Relaxed structures: SiHF3

Hydrostatic pressure was applied to SiHF3. The atoms and the lattice relaxed at each pressure.

SiHF3 (Cmc21), relaxed in HSE06+D3 (VASP):
{"group": "Cmc2_1", "cell": {"a": 5.871, "b": 6.269, "c": 8.516}, "sites": [["F", "4a", 0, 0.2175, 0.613], ["F", "8b", 0.2168, 0.0361, 0.3921], ["H", "4a", 0, 0.181, 0.0896], ["Si", "4a", 0, 0.0166, 0.5008]]}

SiHF3 (Cmc21), relaxed in rVV10 (our DFT code):
{"group": "Cmc2_1", "cell": {"a": 5.729, "b": 5.985, "c": 8.24}, "sites": [["F", "4a", 0, 0.2229, 0.6159], ["F", "8b", 0.2248, 0.0264, 0.3874], ["H", "4a", 0, 0.1986, 0.0957], ["Si", "4a", 0, 0.0075, 0.5012]]}

SiHF3 (Cmc21), relaxed in r2SCAN+D3(BJ) (our DFT code):
{"group": "Cmc2_1", "cell": {"a": 5.742, "b": 5.92, "c": 8.204}, "sites": [["F", "4a", 0, 0.2209, 0.6135], ["F", "8b", 0.2213, 0.0219, 0.3882], ["H", "4a", 0, 0.2013, 0.0968], ["Si", "4a", 0, 0.0049, 0.501]]}

SiHF3 (Cmc21), relaxed in vdW-DF-cx (SIESTA):
{"group": "Cmc2_1", "cell": {"a": 5.58, "b": 5.807, "c": 7.96}, "sites": [["F", "4a", 0, 0.2273, 0.6175], ["F", "8b", 0.2321, 0.0208, 0.3824], ["H", "4a", 0, 0.2152, 0.1033], ["Si", "4a", 0, 0.0012, 0.0019]]}

SiHF3 (Cmc21), at 1.5 GPa, relaxed in HSE06+D3 (VASP):
{"group": "Cmc2_1", "cell": {"a": 5.579, "b": 5.827, "c": 8.032}, "sites": [["F", "4a", 0, 0.2275, 0.6162], ["F", "8b", 0.2277, 0.0264, 0.3856], ["H", "4a", 0, 0.2018, 0.0988], ["Si", "4a", 0, 0.0072, 0.5014]]}

SiHF3 (Cmc21), at 1.5 GPa, relaxed in rVV10 (our DFT code):
{"group": "Cmc2_1", "cell": {"a": 5.501, "b": 5.71, "c": 7.904}, "sites": [["F", "4a", 0, 0.2311, 0.6179], ["F", "8b", 0.2336, 0.0209, 0.3827], ["H", "4a", 0, 0.2112, 0.1026], ["Si", "4a", 0, 0.002, 0.5017]]}

SiHF3 (Cmc21), at 1.5 GPa, relaxed in r2SCAN+D3(BJ) (our DFT code):
{"group": "Cmc2_1", "cell": {"a": 5.491, "b": 5.644, "c": 7.852}, "sites": [["F", "4a", 0, 0.229, 0.6162], ["F", "8b", 0.2311, 0.0168, 0.3832], ["H", "4a", 0, 0.2142, 0.1034], ["Si", "4a", 0, 0.0004, 0.0014]]}

SiHF3 (Cmc21), at 3 GPa, relaxed in HSE06+D3 (VASP):
{"group": "Cmc2_1", "cell": {"a": 5.441, "b": 5.623, "c": 7.804}, "sites": [["F", "4a", 0, 0.2311, 0.6171], ["F", "8b", 0.2331, 0.0192, 0.3823], ["H", "4a", 0, 0.2142, 0.104], ["Si", "4a", 0, 0.0001, 0.5018]]}

SiHF3 (Cmc21), at 3 GPa, relaxed in rVV10 (our DFT code):
{"group": "Cmc2_1", "cell": {"a": 5.395, "b": 5.559, "c": 7.728}, "sites": [["F", "4a", 0, 0.2347, 0.6188], ["F", "8b", 0.2378, 0.0166, 0.3801], ["H", "4a", 0, 0.2199, 0.1065], ["Si", "4a", 0, 0.0026, 0.0021]]}

SiHF3 (Cmc21), at 3 GPa, relaxed in r2SCAN+D3(BJ) (our DFT code):
{"group": "Cmc2_1", "cell": {"a": 5.375, "b": 5.497, "c": 7.67}, "sites": [["F", "4a", 0, 0.2331, 0.6175], ["F", "8b", 0.2357, 0.0137, 0.3806], ["H", "4a", 0, 0.2221, 0.1071], ["Si", "4a", 0, 0.004, 0.0018]]}

SiHF3 (Cmc21), at 4.5 GPa, relaxed in HSE06+D3 (VASP):
{"group": "Cmc2_1", "cell": {"a": 5.353, "b": 5.485, "c": 7.655}, "sites": [["F", "4a", 0, 0.2336, 0.6177], ["F", "8b", 0.2365, 0.0144, 0.3801], ["H", "4a", 0, 0.2232, 0.1075], ["Si", "4a", 0, 0.0051, 0.0022]]}

SiHF3 (Cmc21), at 4.5 GPa, relaxed in rVV10 (our DFT code):
{"group": "Cmc2_1", "cell": {"a": 5.323, "b": 5.452, "c": 7.6}, "sites": [["F", "4a", 0, 0.2373, 0.6195], ["F", "8b", 0.2407, 0.0137, 0.3781], ["H", "4a", 0, 0.2264, 0.1094], ["Si", "4a", 0, 0.0061, 0.0024]]}

SiHF3 (Cmc21), at 4.5 GPa, relaxed in r2SCAN+D3(BJ) (our DFT code):
{"group": "Cmc2_1", "cell": {"a": 5.296, "b": 5.393, "c": 7.544}, "sites": [["F", "4a", 0, 0.2359, 0.6183], ["F", "8b", 0.2389, 0.0114, 0.3786], ["H", "4a", 0, 0.2281, 0.1098], ["Si", "4a", 0, 0.0069, 0.0021]]}

SiHF3 (Cmc21), at 6 GPa, relaxed in HSE06+D3 (VASP):
{"group": "Cmc2_1", "cell": {"a": 5.285, "b": 5.39, "c": 7.539}, "sites": [["F", "4a", 0, 0.2356, 0.6181], ["F", "8b", 0.2392, 0.0113, 0.3783], ["H", "4a", 0, 0.2295, 0.1102], ["Si", "4a", 0, 0.0087, 0.0025]]}

SiHF3 (Cmc21), at 6 GPa, relaxed in rVV10 (our DFT code):
{"group": "Cmc2_1", "cell": {"a": 5.267, "b": 5.368, "c": 7.502}, "sites": [["F", "4a", 0, 0.2393, 0.6199], ["F", "8b", 0.2428, 0.0113, 0.3766], ["H", "4a", 0, 0.2318, 0.1117], ["Si", "4a", 0, 0.0091, 0.0027]]}

SiHF3 (Cmc21), at 6 GPa, relaxed in r2SCAN+D3(BJ) (our DFT code):
{"group": "Cmc2_1", "cell": {"a": 5.235, "b": 5.313, "c": 7.446}, "sites": [["F", "4a", 0, 0.2381, 0.6189], ["F", "8b", 0.2412, 0.0094, 0.3771], ["H", "4a", 0, 0.2329, 0.1121], ["Si", "4a", 0, 0.0094, 0.0024]]}

SiHF3 (Cmc21), at 6 GPa, relaxed in vdW-DF-cx (SIESTA):
{"group": "Cmc2_1", "cell": {"a": 5.233, "b": 5.281, "c": 7.409}, "sites": [["F", "4a", 0, 0.2405, 0.6194], ["F", "8b", 0.2449, 0.0089, 0.374], ["H", "4a", 0, 0.2453, 0.1167], ["Si", "4a", 0, 0.0171, 0.0033]]}
